Relaxed surfaces of Lu3B5O12 (Pmna)

Miller indices refer to the conventional cell with roughly a = 12.8 Å, b = 4.6 Å, c = 12.5 Å. A slab's termination, or an adsorbate's site, needn't be the most stable one. Unless it was free, the lattice is the bulk crystal's, which may come from another functional.

A (001) slab (20 B, 12 Lu and 48 O atoms), relaxed in r2SCAN:
80
Lattice="4.573 0 0 0 12.7271 0 0 0 27.6643" pbc="T T F"
O 1.65 9.533 7.487
O 3.407 6.41 7.86
B 2.3 10.368 8.302
Lu 0.096 8.325 8.36
Lu 4.521 4.773 8.529
O 3.492 2.746 8.728
O 1.229 6.396 8.849
O 3.573 10.195 8.754
O 1.648 11.608 8.776
O 1.633 1.248 9.095
B 2.253 2.496 9.129
B 2.6 6.527 9.065
B 2.32 12.711 9.231
O 3.524 0.009 9.81
O 1.421 3.457 9.789
O 3.024 7.673 9.82
O 3.121 5.202 9.96
O 1.089 9.108 10.108
Lu 4.547 10.89 10.63
B 2.154 8.397 10.728
Lu 0.005 1.649 10.756
B 2.331 4.357 10.771
O 3.111 3.318 11.491
O 3.044 9.344 11.515
O 1.125 12.669 11.496
O 1.513 5.083 11.693
O 1.548 7.493 11.746
B 2.078 6.314 12.367
O 3 1.163 12.499
O 3.46 6.286 12.538
O 2.994 11.482 12.512
B 2.096 12.667 12.547
O 0.98 2.536 12.596
B 2.405 2.516 12.605
O 0.96 10.108 12.629
B 2.384 10.128 12.58
Lu 4.542 8.045 13.092
Lu 4.571 4.59 13.192
O 2.977 3.142 13.821
O 1.352 6.308 13.763
O 2.977 9.506 13.843
O 1.352 12.672 13.901
Lu 4.571 10.954 14.473
Lu 4.542 1.681 14.572
O 0.96 3.744 15.036
B 2.384 3.765 15.084
B 2.096 6.303 15.117
O 0.98 8.9 15.068
B 2.405 8.879 15.059
O 3.46 12.649 15.126
O 2.994 5.118 15.152
O 3 7.527 15.165
B 2.078 12.677 15.298
O 1.548 1.129 15.918
O 1.513 11.446 15.971
O 3.044 2.98 16.149
O 1.125 6.306 16.169
O 3.111 9.682 16.173
B 2.154 2.034 16.936
Lu 0.005 8.013 16.908
B 2.331 10.72 16.893
Lu 4.547 4.527 17.035
O 1.089 2.744 17.556
O 3.121 11.565 17.704
O 3.024 1.31 17.844
O 3.524 6.373 17.854
O 1.421 9.821 17.875
B 2.32 6.347 18.433
B 2.253 8.859 18.535
B 2.6 0.163 18.599
O 1.633 7.612 18.569
O 1.229 0.032 18.815
O 3.573 3.831 18.91
O 1.648 5.244 18.888
O 3.492 9.11 18.937
Lu 4.521 11.137 19.135
Lu 0.096 1.962 19.304
B 2.3 4.005 19.362
O 3.407 0.047 19.804
O 1.65 3.17 20.177

A (001) slab (20 B, 12 Lu and 48 O atoms), relaxed in r2SCAN with the first 33 atoms held:
80
Lattice="4.573 0 0 0 12.7271 0 0 0 27.5236" pbc="T T F"
O 3.161 3.396 11.526
O 3.161 9.331 11.526
O 1.106 0 11.593
O 1.532 5.143 11.649
O 1.532 7.584 11.649
B 2.092 6.364 12.296
O 3.02 1.208 12.528
O 3.478 6.364 12.462
O 3.02 11.519 12.528
B 2.116 0 12.581
O 1.013 2.597 12.611
B 2.435 2.569 12.601
O 1.013 10.13 12.611
B 2.435 10.158 12.601
Lu 0.013 4.64 13.131
Lu 0.013 8.087 13.131
O 1.391 6.364 13.691
O 3.018 3.182 13.832
O 3.018 9.545 13.832
O 1.391 0 13.973
Lu 0.013 1.724 14.533
Lu 0.013 11.003 14.533
O 1.013 3.766 15.053
B 2.435 3.794 15.063
O 3.02 5.156 15.136
B 2.116 6.364 15.083
O 3.02 7.571 15.136
B 2.435 8.933 15.063
O 1.013 8.961 15.053
O 3.478 0 15.202
B 2.092 0 15.368
O 1.532 1.221 16.015
O 1.532 11.506 16.015
O 1.728 3.194 7.447
O 1.728 9.533 7.447
O 3.626 6.364 7.901
B 2.365 2.385 8.311
Lu 0.209 4.456 8.33
Lu 0.209 8.271 8.33
B 2.365 10.342 8.311
O 1.414 6.364 8.568
O 3.651 2.578 8.719
O 3.651 10.149 8.719
O 1.712 1.182 8.828
O 1.712 11.545 8.828
B 2.389 0 9.143
B 2.769 6.364 9.084
O 3.571 0 9.785
O 3.12 5.117 9.831
O 3.12 7.61 9.831
O 1.244 3.56 10.02
O 1.244 9.167 10.02
Lu 0.081 1.782 10.538
Lu 0.081 10.945 10.538
B 2.257 4.313 10.663
B 2.257 8.414 10.663
O 1.145 6.364 16.138
O 3.12 2.999 16.196
O 3.12 9.728 16.196
Lu 0.003 4.638 16.839
Lu 0.003 8.09 16.839
B 2.323 1.995 16.904
B 2.323 10.733 16.904
O 3.1 1.21 17.807
O 3.549 6.364 17.786
O 3.1 11.517 17.807
O 1.403 2.935 17.882
O 1.403 9.792 17.882
B 2.316 6.364 18.277
B 2.248 3.899 18.519
O 1.63 5.163 18.549
O 1.63 7.565 18.549
B 2.248 8.828 18.519
B 2.603 0 18.554
O 1.212 0 18.794
O 3.511 3.683 18.852
O 3.511 9.045 18.852
Lu 4.547 1.72 19.289
Lu 4.547 11.007 19.289
O 3.387 0 19.803

A (100) slab (20 B, 12 Lu and 48 O atoms), relaxed in r2SCAN with the first 31 atoms held:
80
Lattice="4.573 0 0 0 12.4243 0 0 0 26.7592" pbc="T T F"
Lu 0 0 11.093
Lu 0.013 3.807 11.052
Lu 4.56 8.617 11.052
O 3.02 1.802 11.568
O 1.532 5.289 11.555
O 3.041 7.135 11.555
O 1.553 10.622 11.568
O 1.106 0.867 12.776
B 2.116 1.855 12.776
O 1.391 3.247 12.776
O 3.478 4.476 12.776
B 2.092 4.642 12.776
B 2.481 7.782 12.776
O 1.095 7.948 12.776
O 3.182 9.178 12.776
B 2.457 10.569 12.776
O 3.467 11.557 12.776
O 3.02 1.802 13.984
O 1.532 5.289 13.996
O 3.041 7.135 13.996
O 1.553 10.622 13.984
Lu 0 0 14.458
Lu 0.013 3.807 14.499
Lu 4.56 8.617 14.499
B 2.287 6.212 14.833
B 2.435 1.875 15.345
B 2.138 10.549 15.345
O 1.013 1.885 15.373
O 3.56 10.539 15.373
O 3.161 5.412 15.743
O 1.412 7.012 15.743
O 1.497 0.939 7.643
O 3.076 11.485 7.643
O 3.327 4.459 7.654
O 1.246 7.965 7.654
Lu 0.092 2.331 8.178
Lu 4.481 10.094 8.178
Lu 0 6.212 8.259
B 2.287 0 8.357
O 1.157 4.326 8.822
O 3.416 8.099 8.822
B 2.594 4.334 8.864
B 1.979 8.09 8.864
O 3.176 0.822 9.38
O 1.397 11.602 9.38
O 3.084 3.113 9.594
O 1.489 9.312 9.594
O 3.214 5.447 9.855
O 1.359 6.978 9.855
O 1.033 1.933 10.163
B 2.47 1.882 10.183
B 2.103 10.542 10.183
O 3.54 10.491 10.163
B 2.287 6.212 10.731
O 3.029 3.098 15.951
O 1.544 9.327 15.951
O 3.158 0.798 16.182
O 1.415 11.626 16.182
O 1.034 4.326 16.54
B 2.454 4.346 16.513
B 2.119 8.078 16.513
O 3.539 8.098 16.54
B 2.287 0 17.069
Lu 4.571 2.412 17.46
Lu 0.002 10.012 17.46
Lu 0 6.212 17.643
O 1.532 0.921 17.934
O 3.054 4.378 17.921
O 1.519 8.046 17.921
O 3.041 11.503 17.934
B 2.254 1.771 18.813
B 1.93 4.279 18.831
B 2.643 8.146 18.831
B 2.319 10.653 18.813
O 3.516 1.641 19.081
O 1.51 2.942 19.076
O 1.171 5.284 19.13
O 3.402 7.14 19.13
O 3.063 9.482 19.076
O 1.057 10.783 19.081

A (101) slab (40 B, 24 Lu and 96 O atoms), relaxed in r2SCAN with the first 80 atoms held:
160
Lattice="4.573 0 0 0 17.7859 0 0 0 32.4142" pbc="T T F"
O 3.467 8.073 11.962
O 1.106 16.966 11.962
B 2.138 2.934 12.129
O 3.56 2.962 12.117
O 1.553 6.556 12.136
B 2.435 11.827 12.129
O 1.013 11.855 12.117
O 3.02 15.449 12.136
O 1.555 4.232 12.582
O 3.018 13.125 12.582
O 1.553 1.909 13.028
B 2.138 5.53 13.035
O 3.56 5.503 13.047
O 3.02 10.802 13.028
O 1.013 14.396 13.047
B 2.435 14.423 13.035
O 3.467 0.391 13.202
O 1.106 9.284 13.202
Lu 0 7.475 13.757
Lu 0 16.368 13.757
B 2.457 1.082 13.909
B 2.116 9.975 13.909
Lu 4.56 3.679 14.102
Lu 0.013 12.572 14.102
O 1.412 5.69 14.381
O 3.161 14.583 14.381
O 1.553 0.18 14.715
O 3.02 9.073 14.715
O 3.182 2.054 14.905
O 1.391 10.947 14.905
O 3.041 4.354 15.514
O 3.161 6.808 15.527
O 1.532 13.247 15.514
O 1.412 15.701 15.527
B 2.287 5.598 15.59
B 2.287 14.491 15.59
O 1.013 8.137 15.745
B 2.435 8.15 15.719
B 2.138 17.043 15.719
O 3.56 17.03 15.745
O 1.095 2.913 15.785
O 3.478 11.805 15.785
B 2.481 3.029 15.904
B 2.092 11.922 15.904
Lu 4.56 1.212 16.51
Lu 0.013 10.105 16.51
O 1.532 5.644 16.835
O 3.041 14.537 16.835
O 3.018 8.572 17.027
O 1.555 17.465 17.027
O 3.041 2.607 17.219
O 1.532 11.5 17.219
Lu 0.013 7.039 17.544
Lu 4.56 15.932 17.544
B 2.092 5.222 18.151
B 2.481 14.115 18.151
B 2.138 0.1 18.336
O 3.56 0.113 18.309
O 3.478 5.338 18.27
O 1.013 9.006 18.309
B 2.435 8.993 18.336
O 1.095 14.231 18.27
O 1.412 1.443 18.528
B 2.287 2.653 18.464
O 1.532 3.897 18.541
O 3.161 10.336 18.528
B 2.287 11.546 18.464
O 3.041 12.79 18.541
O 1.391 6.197 19.149
O 3.182 15.09 19.149
O 3.02 8.07 19.339
O 1.553 16.963 19.339
O 3.161 2.561 19.673
O 1.412 11.454 19.673
Lu 0.013 4.572 19.952
Lu 4.56 13.465 19.952
B 2.116 7.169 20.145
B 2.457 16.062 20.145
Lu 0 0.776 20.297
Lu 0 9.669 20.297
O 3.102 5.818 7.859
O 1.471 14.711 7.859
O 1.372 8.737 8.017
O 3.201 17.63 8.017
Lu 4.387 1.673 8.089
Lu 0.186 10.566 8.089
O 1.65 2.585 8.256
O 2.923 11.478 8.256
Lu 0.015 7.082 8.74
Lu 4.558 15.975 8.74
B 2.484 5.123 8.832
B 2.089 14.016 8.832
O 1.051 0.194 9.216
O 3.522 9.087 9.216
B 2.492 0.092 9.276
O 1.183 5.323 9.262
B 2.081 8.985 9.276
O 3.39 14.216 9.262
O 3.158 3.927 9.417
O 1.415 12.82 9.417
B 2.267 2.744 9.523
B 2.306 11.637 9.523
O 3.155 1.526 9.776
O 1.418 10.419 9.776
O 1.585 8.1 10.33
O 2.988 16.993 10.33
O 3.355 6.395 10.398
O 1.218 15.288 10.398
O 1.416 2.766 10.754
O 3.157 11.659 10.754
Lu 4.561 4.753 11.029
Lu 0.012 13.646 11.029
B 2.537 7.289 11.219
B 2.036 16.182 11.219
Lu 0.02 0.933 11.455
Lu 4.553 9.826 11.455
O 1.109 7.858 20.858
O 3.464 16.751 20.858
O 1.03 2.745 20.99
B 2.447 2.709 21.007
O 3.014 6.331 21.023
B 2.126 11.602 21.007
O 3.543 11.638 20.99
O 1.559 15.224 21.023
O 3.031 4.006 21.483
O 1.542 12.899 21.483
O 3.062 1.685 21.9
B 2.431 5.301 21.879
O 1.511 10.578 21.9
B 2.142 14.193 21.879
O 1.014 5.269 21.99
O 3.559 14.162 21.99
O 1.083 0.259 22.115
O 3.49 9.152 22.115
Lu 4.567 7.358 22.745
Lu 0.006 16.251 22.745
B 2.139 0.89 22.818
B 2.434 9.783 22.818
Lu 0.025 3.366 23.014
Lu 4.548 12.259 23.014
O 3.128 5.456 23.279
O 1.445 14.349 23.279
O 1.605 8.801 23.575
O 2.968 17.694 23.575
O 1.563 1.987 23.759
O 3.01 10.88 23.759
B 2.087 5.439 24.21
B 2.486 14.332 24.21
B 2.291 7.843 24.329
B 2.282 16.736 24.329
B 2.283 2.95 24.458
O 1.489 6.629 24.517
B 2.29 11.843 24.458
O 3.084 15.522 24.517
O 1.54 4.212 24.565
O 3.558 7.843 24.589
O 3.033 13.105 24.565
O 1.015 16.736 24.589
O 3.546 2.909 24.751
O 1.027 11.802 24.751
